Relaxed crystal structures

Lu2NiGa3 (Cm), relaxed in r2SCAN:
{"group": "Cm", "cell": {"a": 9.965, "b": 4.252, "c": 6.865, "beta": 132.32}, "sites": [["Lu", "2a", 0, 0, 0], ["Lu", "2a", 0.0848, 0, 0.5863], ["Ni", "2a", 0.3704, 0, 0.5727], ["Ga", "2a", 0.3749, 0, 0.1965], ["Ga", "2a", 0.687, 0, 0.9705], ["Ga", "2a", 0.7148, 0, 0.4169]]}

Lu2Ni3Zn14 (R-3m), relaxed in r2SCAN:
{"group": "R-3m", "cell": {"a": 8.632, "c": 12.73}, "sites": [["Lu", "6c", 0, 0, 0.3349], ["Zn", "6c", 0, 0, 0.1045], ["Ni", "9d", 0.5, 0, 0.5], ["Zn", "18f", 0.2954, 0, 0], ["Zn", "18h", 0.501, 0.499, 0.1507]]}

Lu2Ni5Zn12 (R-3m), relaxed in r2SCAN:
{"group": "R-3m", "cell": {"a": 8.625, "c": 12.484}, "sites": [["Lu", "6c", 0, 0, 0.3237], ["Ni", "6c", 0, 0, 0.101], ["Ni", "9d", 0.5, 0, 0.5], ["Zn", "18f", 0.2878, 0, 0], ["Zn", "18h", 0.5031, 0.4969, 0.1513]]}

Lu2Ni9Zn8 (R-3m), relaxed in r2SCAN:
{"group": "R-3m", "cell": {"a": 8.543, "c": 11.982}, "sites": [["Lu", "6c", 0, 0, 0.3628], ["Zn", "6c", 0, 0, 0.1189], ["Ni", "9d", 0.5, 0, 0.5], ["Zn", "18f", 0.3114, 0, 0], ["Ni", "18h", 0.4996, 0.5004, 0.1592]]}

LuNi3Si2 (P6/mmm), relaxed in r2SCAN:
{"group": "P6/mmm", "cell": {"a": 5.062, "c": 3.598}, "sites": [["Lu", "1a", 0, 0, 0], ["Si", "2c", "1/3", "2/3", 0], ["Ni", "3g", 0.5, 0, 0.5]]}

LuNi3Ga2 (P6/mmm), relaxed in r2SCAN:
{"group": "P6/mmm", "cell": {"a": 5.105, "c": 3.785}, "sites": [["Lu", "1a", 0, 0, 0], ["Ga", "2c", "1/3", "2/3", 0], ["Ni", "3g", 0.5, 0, 0.5]]}

Lu2Ni14Si3 (R-3m), relaxed in r2SCAN:
{"group": "R-3m", "cell": {"a": 8.128, "c": 11.892}, "sites": [["Lu", "6c", 0, 0, 0.3471], ["Ni", "6c", 0, 0, 0.1001], ["Si", "9d", 0.5, 0, 0.5], ["Ni", "18f", 0.2958, 0, 0], ["Ni", "18h", 0.5041, 0.4959, 0.1512]]}

LuNi4As2 (P42/mnm), relaxed in r2SCAN:
{"group": "P4_2/mnm", "cell": {"a": 7.136, "c": 3.721}, "sites": [["Lu", "2b", 0, 0, 0.5], ["Ni", "8i", 0.0881, 0.3451, 0], ["As", "4g", 0.2179, 0.7821, 0]]}

Lu2Ni12Si5 (R-3m), relaxed in r2SCAN:
{"group": "R-3m", "cell": {"a": 8.181, "c": 12.024}, "sites": [["Lu", "6c", 0, 0, 0.3534], ["Si", "6c", 0, 0, 0.0956], ["Si", "9d", 0.5, 0, 0.5], ["Ni", "18f", 0.2999, 0, 0], ["Ni", "18h", 0.5096, 0.4904, 0.1559]]}

Lu2Ni3Cu14 (R-3m), relaxed in r2SCAN:
{"group": "R-3m", "cell": {"a": 8.331, "c": 12.241}, "sites": [["Lu", "6c", 0, 0, 0.3345], ["Cu", "6c", 0, 0, 0.0987], ["Ni", "9d", 0.5, 0, 0.5], ["Cu", "18f", 0.2968, 0, 0], ["Cu", "18h", 0.5, 0.5, 0.1538]]}

Lu2Ni11Si6 (R-3m), no spin, relaxed in r2SCAN:
{"group": "R-3m", "cell": {"a": 8.565, "c": 10.934}, "sites": [["Lu", "6c", 0, 0, 0.3458], ["Ni", "6c", 0, 0, 0.1053], ["Ni", "9d", 0.5, 0, 0.5], ["Si", "18f", 0.2928, 0, 0], ["Ni", "18h", 0.4997, 0.5003, 0.1427]]}
